Relaxed point defects in ZnS2F2O6 (R-3)

Each is one defect in a periodic cell, named by the atoms that it adds and removes. Nearby atoms may have rearranged, and its site needn't be the most stable one. Unless it was free, the lattice is the bulk crystal's, which may come from another functional.

One O vacancy (F12O35S12Zn6, charge +1, atomic moments summing to 0.7 μB), loosely relaxed in r2SCAN+rVV10:
65
Lattice="-9.834 0 0 -4.917 -5.6777 -6.8545 -2.4585 -7.0971 6.8545" pbc="T T T"
O -6.531 -5.411 -5.645
O -11.46 -5.601 -5.483
S -12.266 -4.439 -5.22
F -14.753 -8.455 -3.741
F -9.811 -8.541 -3.738
F -7.347 -4.267 -3.746
F -12.21 -4.179 -3.676
F -4.87 -5.387 -3.203
F -9.811 -5.679 -3.087
S -4.943 -5.515 -1.651
S -2.445 -1.455 -1.618
S -7.351 -9.941 -1.537
O -5.608 -6.791 -1.466
S -9.823 -5.68 -1.524
S -7.362 -1.379 -1.538
S -12.377 -9.956 -1.431
O -10.877 -1.352 -1.298
O -7.931 -11.217 -1.206
O -10.966 -9.826 -1.2
O -13.144 -8.755 -1.194
O -8.18 -8.804 -1.235
O -10.406 -6.958 -1.197
O -8.432 -5.538 -1.18
O -3.564 -5.516 -1.237
O -10.648 -4.543 -1.197
O -5.721 -4.381 -1.24
O -3.059 -2.703 -1.248
O -7.958 -2.647 -1.212
O -5.958 -1.263 -1.227
O -5.962 -9.798 -1.141
O -12.989 -11.144 -0.866
Zn -5.022 -8.23 -0.254
Zn -9.831 -8.521 -0.002
Zn -2.459 -4.257 0.014
Zn -7.386 -4.224 0.015
Zn -4.797 -0.089 -0.035
O -6.521 -8.235 1.122
O -11.212 -11.537 1.225
O -9.25 -10.096 1.202
O -11.498 -8.296 1.217
O -13.728 -7.348 1.191
O -8.74 -7.247 1.221
O -11.778 -5.883 1.18
O -6.764 -5.825 1.186
O -9.02 -3.959 1.241
O -4.129 -4.028 1.21
O -11.23 -2.953 1.214
O -6.304 -2.937 1.228
O -4.271 -1.606 1.218
O -9.253 -1.539 1.199
O -16.113 -11.475 1.256
S -12.333 -7.162 1.53
S -7.34 -7.104 1.519
S -9.815 -11.374 1.552
S -4.901 -2.862 1.559
S -9.837 -2.814 1.555
F -7.285 -7.151 3.074
F -12.357 -7.139 3.088
F -4.919 -8.574 3.677
F -9.85 -8.441 3.76
F -2.364 -4.277 3.764
F -7.574 -4.492 3.888
O -5.677 -7.374 5.56
O -10.605 -7.324 5.703
Zn -12.348 -7.162 6.773

One interstitial F atom (F13O36S12Zn6, charge +1), loosely relaxed in r2SCAN+rVV10:
67
Lattice="-9.834 0 0 -4.917 -5.6777 -6.8545 -2.4585 -7.0971 6.8545" pbc="T T T"
O -11.536 -5.357 -5.627
O -6.579 -5.33 -5.606
F -14.298 -6.783 -4.39
F -12.311 -4.094 -3.792
F -9.859 -8.434 -3.709
F -7.449 -4.224 -3.707
F -9.95 -5.606 -3.077
F -4.943 -5.11 -3.115
S -12.285 -9.916 -1.558
S -7.499 -9.765 -1.591
S -4.862 -5.533 -1.613
O -5.468 -6.837 -1.534
S -9.858 -5.611 -1.524
S -7.487 -1.412 -1.418
S -2.437 -1.376 -1.45
O -8.127 -11.037 -1.306
O -6.099 -9.717 -1.255
O -13.132 -8.771 -1.312
O -13.286 -5.527 -1.313
O -8.44 -5.519 -1.267
O -12.883 -11.188 -1.242
O -8.265 -8.615 -1.202
O -6.076 -1.271 -1.18
O -10.919 -9.758 -1.138
O -10.463 -6.86 -1.142
O -10.611 -4.44 -1.132
O -3.03 -2.65 -1.128
O -5.592 -4.448 -1.01
O -8.062 -2.663 -0.976
O -1.065 -1.239 -1.007
Zn -7.501 -12.469 -0.087
Zn -4.934 -8.441 -0.117
Zn -12.34 -12.743 0.011
Zn -7.3 -4.329 -0.048
Zn -2.52 -4.268 -0.036
Zn -9.891 -8.443 0.077
O -14.178 -10.037 1.088
O -6.559 -8.271 1.125
O -3.901 -7.132 1.107
O -11.264 -11.445 1.224
O -6.35 -11.41 1.196
O -6.739 -5.862 1.199
O -11.744 -5.748 1.246
O -9.06 -4.435 1.225
O -6.294 -3.022 1.24
O -4.375 -1.528 1.216
O -9.291 -10.021 1.273
O -11.544 -8.167 1.273
O -8.748 -7.229 1.3
O -4.035 -3.924 1.305
O -11.083 -2.995 1.389
S -14.777 -11.275 1.507
S -7.332 -7.13 1.55
S -12.367 -7.02 1.548
S -9.882 -11.297 1.589
S -4.912 -2.812 1.588
S -9.808 -3.401 1.824
O -8.744 -2.229 1.808
F -7.23 -7.167 3.103
F -12.469 -6.995 3.103
F -9.895 -3.692 3.316
F -7.262 -4.268 3.732
F -2.601 -4.042 3.706
F -10.063 -8.572 3.885
F -4.78 -8.5 3.854
O -5.733 -7.335 5.672
O -10.732 -7.351 5.788

One interstitial Zn atom (F12O36S12Zn7, charge +2), loosely relaxed in r2SCAN+rVV10:
67
Lattice="-9.834 0 0 -4.917 -5.6777 -6.8545 -2.4585 -7.0971 6.8545" pbc="T T T"
O -11.466 -5.405 -5.659
O -6.531 -5.445 -5.607
S -7.411 -4.391 -5.202
F -14.747 -8.499 -3.723
F -9.835 -8.458 -3.74
F -7.443 -4.47 -3.66
F -12.061 -4.228 -3.689
F -4.927 -5.66 -3.091
F -9.804 -5.596 -3.102
S -12.193 -9.978 -1.566
S -2.491 -1.464 -1.605
S -7.388 -1.404 -1.587
S -4.934 -5.66 -1.526
S -9.854 -5.618 -1.546
S -7.361 -9.934 -1.427
O -10.905 -1.383 -1.353
O -12.974 -8.791 -1.303
O -10.481 -6.893 -1.268
O -8.007 -2.661 -1.257
O -5.981 -1.314 -1.288
O -12.838 -11.211 -1.197
O -10.81 -9.874 -1.151
O -5.537 -6.935 -1.189
O -3.541 -5.553 -1.185
O -10.659 -4.475 -1.205
O -5.743 -4.514 -1.201
O -3.108 -2.706 -1.227
O -5.962 -9.803 -1.08
O -8.471 -5.54 -1.147
O -7.924 -11.203 -1.019
O -8.153 -8.807 -0.986
Zn -14.557 -8.441 -0.143
Zn -9.981 -8.386 -0.077
Zn -9.858 -0.218 -0.122
Zn -4.896 -0.077 -0.083
Zn -7.396 -4.184 -0.012
Zn -2.474 -4.246 0.035
O -11.225 -11.515 1.226
O -14.129 -10.05 1.219
O -13.699 -7.234 1.213
O -11.712 -5.825 1.245
O -6.801 -5.82 1.235
O -9.024 -3.984 1.243
O -4.122 -3.978 1.242
O -11.23 -2.948 1.232
O -6.32 -2.938 1.217
O -9.24 -1.564 1.222
O -4.325 -1.556 1.19
O -11.493 -8.245 1.254
O -8.811 -7.241 1.272
O -16.089 -11.472 1.418
O -9.258 -10.135 1.444
O -6.594 -8.219 1.412
Zn -7.372 -9.944 1.525
S -14.612 -11.334 1.624
S -12.307 -7.091 1.581
S -9.835 -2.84 1.576
S -4.923 -2.821 1.557
S -7.449 -7.012 1.651
F -12.348 -7.095 3.134
F -7.48 -6.971 3.197
F -5.034 -8.575 3.688
F -9.887 -8.472 3.707
F -7.197 -4.347 3.742
F -2.504 -4.244 3.894
O -5.681 -7.372 5.618
O -10.615 -7.335 5.651

One interstitial S atom (F12O36S13Zn6, charge +4), loosely relaxed in r2SCAN+rVV10:
67
Lattice="-9.834 0 0 -4.917 -5.6777 -6.8545 -2.4585 -7.0971 6.8545" pbc="T T T"
O -11.681 -5.104 -5.802
O -6.302 -5.625 -5.59
S -7.163 -4.738 -4.946
F -9.995 -8.368 -3.887
F -14.485 -8.315 -3.898
F -11.984 -4.102 -3.659
F -7.277 -5.147 -3.493
F -4.737 -5.624 -3.182
F -9.705 -5.534 -3.124
F -7.638 -9.609 -2.644
S -7.616 -1.846 -2.211
S -12.161 -9.952 -1.591
S -9.849 -5.615 -1.577
S -4.811 -5.648 -1.607
O -7.999 -3.045 -1.577
O -12.948 -8.765 -1.404
O -10.586 -6.849 -1.394
O -3.088 -2.549 -1.374
O -10.873 -1.256 -1.368
O -5.396 -6.929 -1.319
O -5.706 -4.535 -1.325
O -12.837 -11.175 -1.186
S -7.358 -9.889 -1.161
O -3.45 -5.452 -1.217
O -10.557 -4.416 -1.232
O -10.796 -9.88 -1.117
O -8.485 -5.716 -1.083
O -7.761 -11.268 -0.979
O -5.947 -9.679 -0.98
O -8.182 -8.942 -0.433
Zn -14.463 -8.386 -0.166
Zn -10.078 -8.283 -0.19
Zn -7.337 -4.383 -0.072
Zn -2.389 -4.076 -0.054
Zn -12.272 -12.533 0.111
O -8.965 -1.622 0.909
O -6.318 -3.003 0.979
O -11.634 -8.112 1.071
O -3.941 -7.004 1.123
O -11.711 -5.684 1.146
O -11.046 -2.868 1.132
O -4.521 -1.385 1.1
O -6.811 -6.526 1.204
O -8.898 -4.032 1.181
O -4.015 -3.76 1.154
O -14.186 -9.773 1.346
O -10.887 -11.44 1.435
S -9.639 -2.811 1.424
S -4.973 -2.73 1.426
S -12.369 -6.919 1.462
O -6.383 -11.118 1.624
O -9.133 -7.366 1.604
S -14.735 -11.054 1.685
S -7.782 -7.19 1.96
O -8.875 -10.376 2.13
O -7.123 -8.716 2.23
S -7.639 -9.945 3.049
F -12.366 -6.952 3.017
F -10.784 -8.955 3.295
F -7.74 -6.71 3.391
F -5.053 -8.133 3.732
F -7.109 -4.378 3.73
O -8.577 -8.964 4.192
S -4.926 -8.357 5.274
O -10.29 -7.686 5.265
O -5.643 -7.236 5.831
Zn -12.038 -7.303 6.576

One interstitial S atom (F12O36S13Zn6, charge +3, atomic moments summing to 0.8 μB), loosely relaxed in r2SCAN+rVV10:
67
Lattice="-9.834 0 0 -4.917 -5.6777 -6.8545 -2.4585 -7.0971 6.8545" pbc="T T T"
O -11.408 -5.358 -5.738
O -6.463 -5.564 -5.433
S -7.275 -4.496 -5.008
F -9.927 -8.37 -3.769
F -12.118 -4.191 -3.8
F -14.602 -8.506 -3.736
F -7.344 -4.542 -3.48
F -4.84 -5.563 -3.108
F -9.752 -5.396 -3.14
S -12.156 -10.034 -1.705
S -7.429 -1.401 -1.683
S -9.862 -5.519 -1.593
O -12.904 -8.82 -1.475
S -4.886 -5.653 -1.535
S -2.453 -1.386 -1.525
O -10.545 -6.786 -1.426
O -8.061 -2.651 -1.356
O -5.999 -1.371 -1.447
O -12.827 -11.235 -1.28
O -10.767 -9.942 -1.309
S -7.454 -9.901 -1.329
O -5.468 -6.953 -1.292
O -1.045 -1.285 -1.251
O -3.512 -5.508 -1.154
O -5.744 -4.541 -1.189
O -10.631 -4.375 -1.197
O -3.066 -2.648 -1.202
O -6.031 -9.77 -1.144
O -8.489 -5.541 -1.134
O -8.004 -11.168 -0.915
O -8.191 -8.753 -0.818
Zn -10.08 -8.335 -0.363
Zn -14.495 -8.539 -0.337
Zn -7.408 -4.127 -0.101
Zn -9.733 -0.12 -0.06
Zn -2.445 -4.206 0.076
O -14.177 -10.025 1.111
O -11.474 -8.286 1.06
O -13.702 -7.314 1.062
O -6.311 -2.96 1.14
O -6.693 -6.247 1.206
O -11.737 -5.873 1.197
O -8.938 -4.025 1.231
O -9.15 -1.605 1.173
O -4.365 -1.5 1.161
O -16.091 -11.516 1.267
O -10.991 -11.286 1.314
O -4.082 -3.914 1.285
O -11.145 -2.987 1.274
O -9.006 -7.182 1.351
S -14.652 -11.32 1.506
S -12.317 -7.163 1.454
S -4.933 -2.781 1.536
S -9.742 -2.865 1.568
O -8.871 -10.19 1.74
O -6.992 -8.638 1.757
S -7.671 -7.072 1.774
S -7.562 -9.818 2.632
F -12.361 -7.267 2.999
F -7.66 -6.932 3.295
F -9.981 -8.457 3.606
F -7.176 -4.449 3.603
F -5.004 -8.446 3.76
F -2.743 -4.18 3.999
O -10.581 -7.307 5.585
O -5.677 -7.317 5.724
Zn -7.446 -7.225 6.677

F in place of one Zn atom (F13O36S12Zn5, charge -1), relaxed in r2SCAN+rVV10:
66
Lattice="-9.834 0 0 -4.917 -5.6777 -6.8545 -2.4585 -7.0971 6.8545" pbc="T T T"
O -7.006 -5.538 -5.685
F -5.565 -5.487 -5.654
O -11.476 -5.34 -5.724
F -9.856 -8.431 -3.745
F -7.289 -4.281 -3.662
F -11.77 -4.089 -3.749
F -9.789 -5.702 -3.172
F -4.813 -5.65 -3.096
S -12.256 -9.938 -1.578
S -9.826 -5.663 -1.609
S -7.516 -1.452 -1.599
S -2.559 -1.421 -1.593
S -7.453 -9.917 -1.537
S -4.856 -5.661 -1.537
O -1.17 -1.274 -1.413
O -12.889 -11.202 -1.313
O -8.118 -11.129 -1.264
O -13.068 -8.78 -1.316
O -10.477 -6.908 -1.271
O -8.429 -5.602 -1.267
O -10.597 -4.493 -1.297
O -6.076 -1.424 -1.341
O -6.045 -9.831 -1.197
O -8.167 -8.693 -1.165
O -5.439 -6.946 -1.236
O -3.48 -5.506 -1.153
O -5.707 -4.538 -1.226
O -8.092 -2.736 -1.234
O -10.895 -9.844 -1.103
O -3.141 -2.682 -1.145
Zn -14.765 -8.561 -0.063
Zn -9.818 -8.414 -0.084
Zn -7.387 -4.237 -0.054
Zn -12.191 -4.14 0.023
O -13.944 -10.018 1.077
O -13.652 -7.206 1.133
O -6.753 -5.835 1.141
O -9.021 -4.191 1.142
O -11.433 -8.188 1.18
O -6.547 -8.243 1.226
O -8.75 -7.224 1.204
O -11.681 -5.78 1.19
O -6.289 -2.996 1.187
O -11.061 -2.897 1.185
O -4.385 -1.503 1.19
O -9.226 -10.138 1.257
O -4.041 -3.911 1.26
O -11.383 -11.353 1.435
O -6.173 -11.209 1.537
S -12.272 -7.056 1.509
S -7.35 -7.088 1.524
S -4.911 -2.8 1.544
S -14.597 -11.223 1.573
S -9.999 -11.241 1.676
S -9.686 -3 1.657
O -8.92 -1.815 1.661
F -12.307 -7.067 3.063
F -7.369 -7.028 3.085
F -9.878 -3.375 3.178
F -10.008 -8.634 3.668
F -5.24 -8.59 3.7
F -7.177 -4.253 3.721
F -2.518 -4.119 3.744
O -10.69 -7.385 5.592
O -5.852 -7.377 5.628
Zn -7.58 -7.213 6.66

F in place of one S atom (F13O36S11Zn6, charge +1, atomic moments summing to 1.8 μB), loosely relaxed in r2SCAN+rVV10:
66
Lattice="-9.834 0 0 -4.917 -5.6777 -6.8545 -2.4585 -7.0971 6.8545" pbc="T T T"
O -11.459 -5.386 -5.661
O -6.55 -5.4 -5.643
F -9.805 -8.593 -3.808
F -12.151 -4.108 -3.799
F -14.763 -8.424 -3.674
F -7.377 -4.282 -3.742
F -9.799 -5.711 -3.109
F -13.395 -5.89 -2.611
S -12.319 -9.956 -1.583
S -7.414 -9.895 -1.59
S -9.866 -5.722 -1.554
S -2.444 -1.423 -1.571
S -7.389 -1.433 -1.545
O -12.874 -5.949 -1.354
O -12.912 -11.233 -1.271
O -6.006 -9.693 -1.315
O -13.127 -8.807 -1.261
O -5.786 -7.128 -1.262
O -10.744 -4.606 -1.264
O -5.996 -4.547 -1.269
O -3.026 -2.711 -1.254
O -7.924 -11.188 -1.22
O -10.93 -9.845 -1.207
O -8.242 -8.779 -1.22
O -10.411 -7.016 -1.243
O -7.99 -2.703 -1.193
O -5.988 -1.332 -1.228
O -1.056 -1.294 -1.206
O -8.505 -5.526 -1.136
F -5.35 -5.692 -0.743
Zn -7.369 -12.747 0.022
Zn -9.9 -8.566 0.014
Zn -4.93 -8.528 0.018
Zn -7.538 -4.221 0.116
Zn -2.405 -4.112 0.066
O -14.109 -10.066 1.086
O -3.883 -7.12 1.078
O -11.715 -5.773 1.15
O -4.178 -4.009 1.07
O -11.225 -11.506 1.209
O -16.108 -11.441 1.235
O -9.258 -10.083 1.231
O -11.543 -8.2 1.219
O -6.608 -8.224 1.243
O -8.84 -7.258 1.237
O -6.363 -2.958 1.216
O -4.352 -1.591 1.168
O -6.893 -5.814 1.254
O -9.132 -3.955 1.285
O -1.438 -2.843 1.306
O -9.229 -1.528 1.257
S -14.698 -11.315 1.507
S -12.335 -7.033 1.496
S -4.951 -2.857 1.493
S -9.835 -11.365 1.555
S -7.453 -7.107 1.586
S -9.869 -2.759 1.63
F -12.408 -6.995 3.049
F -7.457 -7.11 3.141
F -4.889 -8.514 3.724
F -7.365 -4.267 3.711
F -2.543 -4.234 3.707
F -9.881 -8.538 3.754
O -5.727 -7.388 5.614
O -10.638 -7.379 5.664
Zn -7.364 -7.083 6.815

F in place of one S atom (F13O36S11Zn6, charge -1), loosely relaxed in r2SCAN+rVV10:
66
Lattice="-9.834 0 0 -4.917 -5.6777 -6.8545 -2.4585 -7.0971 6.8545" pbc="T T T"
Zn -4.949 -5.661 -6.807
O -6.601 -5.38 -5.584
O -11.504 -5.289 -5.638
F -14.857 -8.596 -3.773
F -9.777 -8.532 -3.762
F -12.222 -3.935 -3.843
F -7.432 -4.178 -3.734
F -9.781 -5.696 -3.149
F -12.723 -5.971 -2.361
S -12.314 -9.95 -1.603
S -7.453 -9.973 -1.577
S -9.802 -5.677 -1.581
S -7.426 -1.382 -1.522
S -2.48 -1.418 -1.535
O -5.991 -4.386 -1.364
O -12.893 -11.229 -1.266
O -6.054 -9.833 -1.292
O -13.133 -8.808 -1.329
O -8.256 -8.823 -1.25
O -5.973 -7.125 -1.334
O -10.579 -4.503 -1.271
O -3.067 -2.702 -1.257
O -8.038 -11.236 -1.185
O -10.927 -9.816 -1.228
O -10.401 -6.943 -1.247
O -8.419 -5.577 -1.218
F -5.248 -5.631 -1.167
O -8.033 -2.641 -1.198
O -6.027 -1.277 -1.186
O -1.088 -1.295 -1.18
O -12.94 -6.003 -0.946
Zn -4.946 -8.263 -0.168
Zn -12.317 -4.354 -0.102
Zn -12.334 -12.75 0.014
Zn -9.872 -8.488 -0.026
Zn -7.36 -4.305 0.037
O -14.23 -9.986 0.96
O -4.156 -3.976 1.132
O -11.262 -3.023 1.128
O -11.26 -11.451 1.214
O -6.346 -11.424 1.236
O -9.273 -10.062 1.199
O -11.544 -8.247 1.153
O -8.8 -7.217 1.196
O -9.033 -3.982 1.192
O -4.347 -1.554 1.196
O -6.605 -8.268 1.287
O -3.895 -7.207 1.288
O -6.804 -5.846 1.304
O -6.344 -2.931 1.262
O -9.32 -1.57 1.252
O -11.715 -5.83 1.411
S -14.771 -11.215 1.468
S -9.886 -2.869 1.527
S -4.931 -2.832 1.529
S -9.869 -11.32 1.567
S -12.325 -7.117 1.603
S -7.413 -7.121 1.591
F -12.316 -7.283 3.165
F -7.487 -7.13 3.161
F -2.605 -4.354 3.714
F -7.342 -4.312 3.687
F -9.879 -8.452 3.767
F -4.929 -8.441 3.758
O -5.746 -7.378 5.687
O -10.669 -7.318 5.683

F in place of one S atom (F13O36S11Zn6, charge -2, atomic moments summing to 0.8 μB), loosely relaxed in r2SCAN+rVV10:
66
Lattice="-9.834 0 0 -4.917 -5.6777 -6.8545 -2.4585 -7.0971 6.8545" pbc="T T T"
Zn -4.923 -5.665 -6.745
O -11.522 -5.375 -5.622
O -6.61 -5.406 -5.497
F -14.736 -8.695 -3.8
F -12.223 -4.066 -3.783
F -9.841 -8.475 -3.729
F -7.547 -4.201 -3.686
F -9.946 -5.711 -3.164
F -12.83 -6.02 -2.309
F -5.6 -5.249 -2.222
S -7.479 -10.1 -1.556
S -12.31 -9.926 -1.556
S -9.856 -5.679 -1.598
S -7.445 -1.399 -1.52
S -2.481 -1.441 -1.493
O -15.915 -10.035 -1.359
O -8.454 -5.522 -1.352
O -12.901 -11.206 -1.257
O -13.115 -8.781 -1.289
O -6.284 -7.276 -1.297
O -5.65 -4.148 -1.264
O -8.262 -8.94 -1.2
O -10.403 -6.954 -1.213
O -10.658 -4.537 -1.242
O -3.065 -2.724 -1.21
O -8.082 -2.639 -1.199
O -6.054 -1.287 -1.154
O -8.124 -11.338 -1.129
O -10.93 -9.816 -1.147
O -1.097 -1.316 -1.116
O -13.082 -5.98 -0.888
Zn -4.625 -7.345 -0.559
Zn -7.199 -4.421 -0.171
Zn -12.376 -12.754 0.02
Zn -9.8 -8.511 0.014
Zn -2.525 -4.348 -0.041
O -14.174 -10.049 1.055
O -8.78 -7.17 1.142
O -8.958 -4.008 1.091
O -11.201 -3.062 1.148
O -11.264 -11.477 1.2
O -11.482 -8.246 1.222
O -6.299 -2.993 1.216
O -4.33 -1.574 1.197
O -6.331 -11.458 1.268
O -9.281 -10.087 1.285
O -6.769 -5.835 1.267
O -4.077 -3.985 1.277
O -9.273 -1.602 1.254
O -6.616 -8.266 1.424
O -3.824 -7.184 1.35
O -11.631 -5.829 1.421
S -14.747 -11.259 1.505
S -9.808 -2.924 1.494
S -9.89 -11.348 1.617
S -7.4 -7.099 1.596
S -4.913 -2.845 1.557
S -12.249 -7.106 1.659
F -12.237 -7.241 3.221
F -7.584 -6.971 3.167
F -2.757 -4.475 3.731
F -7.292 -4.265 3.731
F -9.85 -8.488 3.765
F -4.905 -8.481 3.801
O -10.687 -7.325 5.649
O -5.763 -7.406 5.704

O in place of one Zn atom (F12O37S12Zn5, charge +2, atomic moments summing to 1.8 μB), loosely relaxed in r2SCAN+rVV10:
66
Lattice="-9.834 0 0 -4.917 -5.6777 -6.8545 -2.4585 -7.0971 6.8545" pbc="T T T"
O -4.641 -5.22 -6.125
O -11.633 -5.505 -5.568
O -6.747 -5.51 -5.423
F -9.848 -8.494 -3.768
F -12.511 -4.256 -3.727
F -7.604 -4.11 -3.686
F -14.755 -8.921 -3.638
F -4.965 -5.538 -3.19
F -9.906 -5.665 -3.123
S -7.443 -9.86 -1.662
S -9.865 -5.667 -1.559
S -4.949 -5.591 -1.631
S -7.301 -1.378 -1.604
S -2.284 -1.428 -1.612
O -8.074 -11.127 -1.457
S -12.303 -9.985 -1.53
O -5.557 -6.871 -1.349
O -8.463 -5.531 -1.255
O -3.555 -5.488 -1.287
O -5.749 -4.452 -1.25
O -10.726 -1.365 -1.318
O -5.87 -1.364 -1.297
O -10.916 -9.824 -1.178
O -6.056 -9.807 -1.222
O -13.141 -8.852 -1.224
O -8.21 -8.711 -1.221
O -10.449 -6.937 -1.21
O -10.667 -4.517 -1.21
O -7.938 -2.606 -1.186
O -2.963 -2.638 -1.181
O -12.879 -11.258 -1.142
Zn -4.963 -8.377 -0.164
Zn -9.859 -8.496 0.005
Zn -7.37 -4.282 -0.03
Zn -2.446 -4.245 0.016
O -6.551 -11.25 1.113
O -13.699 -7.232 1.137
O -11.346 -11.539 1.222
O -9.297 -10.194 1.177
O -6.526 -8.279 1.151
O -11.496 -8.249 1.208
O -8.741 -7.282 1.226
O -6.762 -5.866 1.157
O -11.716 -5.828 1.184
O -9.024 -4.178 1.204
O -4.094 -3.951 1.188
O -11.11 -2.953 1.242
O -6.326 -2.994 1.195
O -4.385 -1.537 1.19
O -14.155 -10.095 1.27
S -12.313 -7.098 1.523
S -7.338 -7.136 1.522
S -4.934 -2.829 1.535
O -8.987 -1.797 1.543
S -14.654 -11.36 1.635
S -9.966 -11.381 1.631
S -9.739 -3.007 1.687
F -12.347 -7.085 3.071
F -7.291 -7.144 3.076
F -4.86 -8.594 3.686
F -9.781 -8.549 3.699
F -2.445 -3.992 3.654
F -7.373 -4.361 3.774
O -10.443 -7.27 5.593
O -5.505 -7.331 5.572
Zn -7.187 -7.199 6.657

O in place of one Zn atom (F12O37S12Zn5, charge -2), relaxed in r2SCAN+rVV10:
66
Lattice="-9.834 0 0 -4.917 -5.6777 -6.8545 -2.4585 -7.0971 6.8545" pbc="T T T"
O -11.533 -5.433 -5.685
O -6.715 -5.541 -5.294
S -7.471 -4.356 -5.178
F -14.561 -8.605 -3.761
F -11.99 -4.213 -3.723
F -9.921 -8.571 -3.645
F -7.701 -4.16 -3.622
F -7.18 -8.816 -3.059
F -9.905 -5.838 -3.049
F -4.786 -5.728 -3.041
S -7.433 -9.689 -1.7
S -12.275 -9.976 -1.568
S -7.288 -1.406 -1.599
S -9.857 -5.757 -1.487
S -4.863 -5.718 -1.487
O -10.919 -1.481 -1.452
S -2.494 -1.534 -1.525
O -12.859 -11.253 -1.269
O -6.042 -9.806 -1.295
O -7.92 -2.67 -1.256
O -10.888 -9.838 -1.214
O -13.098 -8.835 -1.248
O -5.47 -6.986 -1.171
O -8.451 -5.615 -1.21
O -10.65 -4.594 -1.183
O -5.69 -4.573 -1.198
O -5.901 -1.367 -1.151
O -8.235 -8.662 -1.052
O -10.444 -7.002 -1.075
O -3.489 -5.591 -1.079
O -3.126 -2.762 -1.052
O -8.081 -11.09 -1.046
Zn -7.387 -4.22 -0.071
Zn -14.789 -8.631 -0.021
Zn -4.916 -0.056 0.033
Zn -9.817 -8.661 0.146
Zn -12.224 -4.242 0.128
O -14.096 -10.12 1.128
O -8.988 -4.047 1.138
O -11.304 -11.486 1.191
O -11.519 -8.32 1.179
O -13.71 -7.297 1.235
O -6.791 -5.84 1.162
O -6.285 -3.039 1.244
O -9.109 -1.601 1.198
O -9.265 -10.21 1.314
O -6.57 -8.252 1.257
O -8.775 -7.239 1.304
O -11.13 -2.972 1.25
O -4.332 -1.606 1.347
O -6.311 -11.401 1.45
O -11.73 -5.898 1.355
O -4.071 -4.024 1.364
S -9.709 -2.834 1.518
S -14.741 -11.355 1.57
S -12.319 -7.194 1.592
S -7.366 -7.094 1.57
S -4.912 -2.885 1.644
F -12.308 -7.338 3.136
F -7.309 -7.015 3.132
F -9.559 -8.654 3.686
F -7.323 -4.281 3.717
F -5.292 -8.682 3.778
O -3.188 -5.111 4.288
O -10.511 -7.331 5.422
O -5.673 -7.443 5.748

O in place of one Zn atom (F12O37S12Zn5, charge +1, atomic moments summing to 2.7 μB), loosely relaxed in r2SCAN+rVV10:
66
Lattice="-9.834 0 0 -4.917 -5.6777 -6.8545 -2.4585 -7.0971 6.8545" pbc="T T T"
O -4.593 -5.289 -6.108
O -11.647 -5.523 -5.607
O -6.79 -5.489 -5.39
F -9.836 -8.503 -3.769
F -14.797 -8.916 -3.662
F -12.393 -4.295 -3.699
F -7.722 -4.094 -3.696
F -4.931 -5.511 -3.195
F -9.909 -5.722 -3.136
S -12.303 -9.976 -1.553
S -7.442 -9.923 -1.58
S -9.855 -5.682 -1.57
S -4.935 -5.585 -1.633
S -7.309 -1.354 -1.586
S -2.284 -1.433 -1.617
O -5.537 -6.873 -1.379
O -8.058 -11.182 -1.327
O -8.45 -5.542 -1.282
O -3.545 -5.479 -1.274
O -5.748 -4.456 -1.259
O -10.731 -1.373 -1.328
O -12.88 -11.254 -1.193
O -10.917 -9.82 -1.202
O -6.047 -9.837 -1.163
O -13.138 -8.843 -1.232
O -8.21 -8.755 -1.19
O -10.438 -6.942 -1.189
O -10.653 -4.524 -1.249
O -7.962 -2.579 -1.183
O -2.977 -2.641 -1.193
O -5.886 -1.352 -1.247
Zn -4.979 -8.384 -0.182
Zn -7.395 -4.243 -0.058
Zn -9.85 -8.511 0.018
Zn -12.248 -4.215 0.006
O -6.532 -8.267 1.149
O -13.714 -7.229 1.111
O -6.757 -5.854 1.125
O -11.379 -11.495 1.152
O -9.329 -10.169 1.208
O -11.51 -8.238 1.2
O -8.74 -7.258 1.235
O -11.732 -5.818 1.176
O -9.021 -4.144 1.188
O -4.074 -3.945 1.187
O -6.307 -2.989 1.188
O -11.097 -2.898 1.189
O -4.365 -1.533 1.198
O -6.524 -11.31 1.264
O -14.192 -10.119 1.261
S -12.33 -7.088 1.504
S -7.333 -7.115 1.511
S -4.918 -2.827 1.529
S -14.656 -11.391 1.638
S -10.007 -11.373 1.62
O -8.959 -1.766 1.583
S -9.734 -2.969 1.662
F -12.386 -7.077 3.054
F -7.26 -7.105 3.068
F -4.859 -8.607 3.674
F -9.748 -8.541 3.711
F -7.374 -4.323 3.747
F -2.456 -4.117 3.723
O -5.511 -7.334 5.552
O -10.453 -7.239 5.566
Zn -7.175 -7.193 6.651
